Relaxed structures: Fd-3m Si(100) on Fm-3m Li2O(111)

3 cells of Si(100) on 5 of Li2O(111), with [001] along [1-21]; the film is strained by +2.9% and −0.9% in the plane and −0.8% along its normal. The learned potential PET-MAD placed the film on the substrate, for up to three pairs of terminations. DFT then relaxed up to 6 Å on each side of the interface, with the rest of the substrate held and the rest of the film rigid, and the same atoms of each slab alone.

The interface (H6Li70O35Si51), relaxed in r2SCAN+rVV10:
162
Lattice="0 5.5906 0 -8.0693 -2.7953 0 0 0 56" pbc="T T F"
Li -8.067 -0.934 7.312
Li -4.84 -0.934 7.312
Li -6.454 1.861 7.312
Li -3.226 1.861 7.312
Li -1.612 4.657 7.312
O -6.453 -0.001 7.939
O -3.225 -0.001 7.939
O -8.067 2.794 7.939
O -4.839 2.794 7.939
O -1.611 2.794 7.939
Li -6.451 -1.863 8.598
Li -8.065 0.932 8.598
Li -4.837 0.932 8.598
Li -1.61 0.932 8.598
Li -3.223 3.727 8.598
Li -6.455 -0.002 9.909
Li -3.227 -0.002 9.909
Li -4.841 2.793 9.909
Li -1.614 2.793 9.909
Li 0 5.588 9.909
O -6.451 -1.864 10.566
O -8.065 0.931 10.566
O -4.837 0.931 10.566
O -1.609 0.931 10.566
O -3.223 3.727 10.566
Li -8.068 -0.934 11.213
Li -4.841 -0.934 11.213
Li -6.454 1.862 11.213
Li -3.227 1.862 11.213
Li -1.613 4.657 11.213
Li -6.455 -1.863 12.518
Li -4.842 0.932 12.518
Li -1.614 0.932 12.518
Li -3.228 3.727 12.518
Li 0 3.727 12.518
O -4.842 -0.932 13.177
O -6.455 1.863 13.177
O -3.228 1.864 13.177
O 0 1.864 13.177
O -1.614 4.659 13.177
Li -6.455 0 13.836
Li -3.228 0 13.836
Li 0 0 13.836
Li -4.842 2.795 13.836
Li -1.614 2.795 13.836
Li -4.842 -0.932 15.154
Li -6.455 1.863 15.154
Li -3.228 1.864 15.154
Li 0 1.864 15.154
Li -1.614 4.659 15.154
O -6.455 0 15.813
O -3.228 0 15.813
O 0 0 15.813
O -4.842 2.795 15.813
O -1.614 2.795 15.813
Li -6.455 -1.863 16.471
Li -4.842 0.932 16.471
Li -1.614 0.932 16.471
Li -3.228 3.727 16.471
Li 0 3.727 16.471
Li -6.455 0 17.789
Li -3.228 0 17.789
Li 0 0 17.789
Li -4.842 2.795 17.789
Li -1.614 2.795 17.789
O -6.455 -1.863 18.448
O -4.842 0.932 18.448
O -1.614 0.932 18.448
O -3.228 3.727 18.448
O 0 3.727 18.448
Li -4.842 -0.932 19.107
Li -6.455 1.863 19.107
Li -3.228 1.864 19.107
Li 0 1.864 19.107
Li -1.614 4.659 19.107
Li -6.453 -1.855 20.433
Li -1.629 0.925 20.418
Li -4.829 0.95 20.427
Li -3.234 3.712 20.43
Li -0.002 3.744 20.428
O -3.237 1.868 21.023
O -8.02 -0.933 21.129
O -4.884 -0.915 21.086
O -1.585 4.667 21.067
O -6.489 1.877 21.151
Li -3.242 -0.042 21.718
Li -0.014 0.031 21.725
Li -6.449 0.052 21.697
Li -1.56 2.769 21.709
Li -4.893 2.819 21.775
Li -3.231 1.884 22.912
Li -1.603 4.587 23.074
Li -4.872 -0.929 23.163
Li -8.015 -0.869 23.31
Li -6.472 1.995 23.349
O -3.251 -0.048 23.567
O -1.634 2.739 23.552
O -4.804 2.825 23.703
O -0.197 0.04 24.014
O -6.297 0.138 24.099
Li -3.172 3.713 24.33
Li -1.964 0.93 24.404
Li -4.46 1.04 24.512
Li -1.094 2.887 25.243
Li -5.348 3.332 25.427
Si -6.675 0.465 25.722
Si -0.145 5.188 25.663
Si -2.915 2.108 26.568
Si -2.127 4.305 27.035
Si -7.519 -1.385 27.052
Si -4.98 1.35 27.208
Si -3.455 0.062 28.444
Si -0.826 2.848 28.422
Si -6.174 2.879 28.515
Si -4.747 -1.386 29.832
Si -7.488 1.405 29.815
Si -2.097 1.414 29.817
Si -6.125 0.006 31.172
Si -0.746 0.006 31.172
Si -3.436 2.801 31.172
Si -7.47 -1.392 32.519
Si -4.78 1.403 32.519
Si -2.091 4.199 32.519
Si -3.436 0.006 33.867
Si -6.125 2.801 33.867
Si -0.746 2.801 33.867
Si -4.78 -1.392 35.214
Si -7.47 1.403 35.214
Si -2.091 1.403 35.214
Si -6.125 0.006 36.562
Si -0.746 0.006 36.562
Si -3.436 2.801 36.562
Si -7.47 -1.392 37.909
Si -4.78 1.403 37.909
Si -2.091 4.199 37.909
Si -3.436 0.006 39.256
Si -6.125 2.801 39.256
Si -0.746 2.801 39.256
Si -4.78 -1.392 40.604
Si -7.47 1.403 40.604
Si -2.091 1.403 40.604
Si -6.125 0.006 41.951
Si -0.746 0.006 41.951
Si -3.436 2.801 41.951
Si -7.471 -1.39 43.294
Si -4.781 1.405 43.294
Si -2.092 4.2 43.294
Si -3.453 -0.008 44.641
Si -6.143 2.787 44.641
Si -0.763 2.787 44.641
Si -4.803 -1.404 45.986
Si -7.493 1.391 45.986
Si -2.113 1.391 45.986
Si -5.924 0.209 47.269
Si -0.544 0.209 47.269
Si -3.234 3.004 47.269
H -7.549 -1.586 47.525
H -4.86 1.209 47.525
H -2.17 4.004 47.525
H -6.368 -0.191 48.627
H -0.989 -0.191 48.627
H -3.678 2.604 48.627

The strained slab of Fd-3m Si(100) alone (H6Si51), relaxed in r2SCAN+rVV10:
57
Lattice="0 5.5906 0 -8.0693 -2.7953 0 0 0 35.84" pbc="T T F"
Si -1.367 0.597 6.554
Si -5.659 -0.532 6.715
Si -4.05 3.477 6.902
Si -4.817 1.426 7.732
Si -2.004 4.268 7.697
Si -7.536 -1.488 7.776
Si -3.387 0.111 9.109
Si -0.728 2.833 9.102
Si -6.173 2.767 9.156
Si -4.773 -1.356 10.438
Si -7.493 1.41 10.522
Si -2.064 1.468 10.494
Si -6.125 0.04 11.836
Si -0.746 0.04 11.836
Si -3.435 2.836 11.836
Si -7.47 -1.357 13.183
Si -4.78 1.438 13.183
Si -2.09 4.233 13.183
Si -3.435 0.041 14.531
Si -6.125 2.836 14.531
Si -0.746 2.836 14.531
Si -4.78 -1.357 15.878
Si -7.47 1.438 15.878
Si -2.09 1.438 15.878
Si -6.125 0.04 17.225
Si -0.746 0.04 17.225
Si -3.435 2.836 17.225
Si -7.47 -1.357 18.573
Si -4.78 1.438 18.573
Si -2.09 4.233 18.573
Si -3.435 0.041 19.92
Si -6.125 2.836 19.92
Si -0.746 2.836 19.92
Si -4.78 -1.357 21.267
Si -7.47 1.438 21.267
Si -2.09 1.438 21.267
Si -6.125 0.04 22.615
Si -0.746 0.04 22.615
Si -3.435 2.836 22.615
Si -7.471 -1.355 23.958
Si -4.781 1.44 23.958
Si -2.091 4.235 23.958
Si -3.453 0.027 25.304
Si -6.143 2.822 25.304
Si -0.763 2.822 25.304
Si -4.802 -1.369 26.649
Si -7.492 1.426 26.649
Si -2.113 1.426 26.649
Si -5.923 0.244 27.933
Si -0.544 0.244 27.933
Si -3.233 3.039 27.933
H -7.549 -1.551 28.189
H -4.859 1.244 28.189
H -2.17 4.039 28.189
H -6.368 -0.156 29.291
H -0.988 -0.156 29.291
H -3.678 2.639 29.291
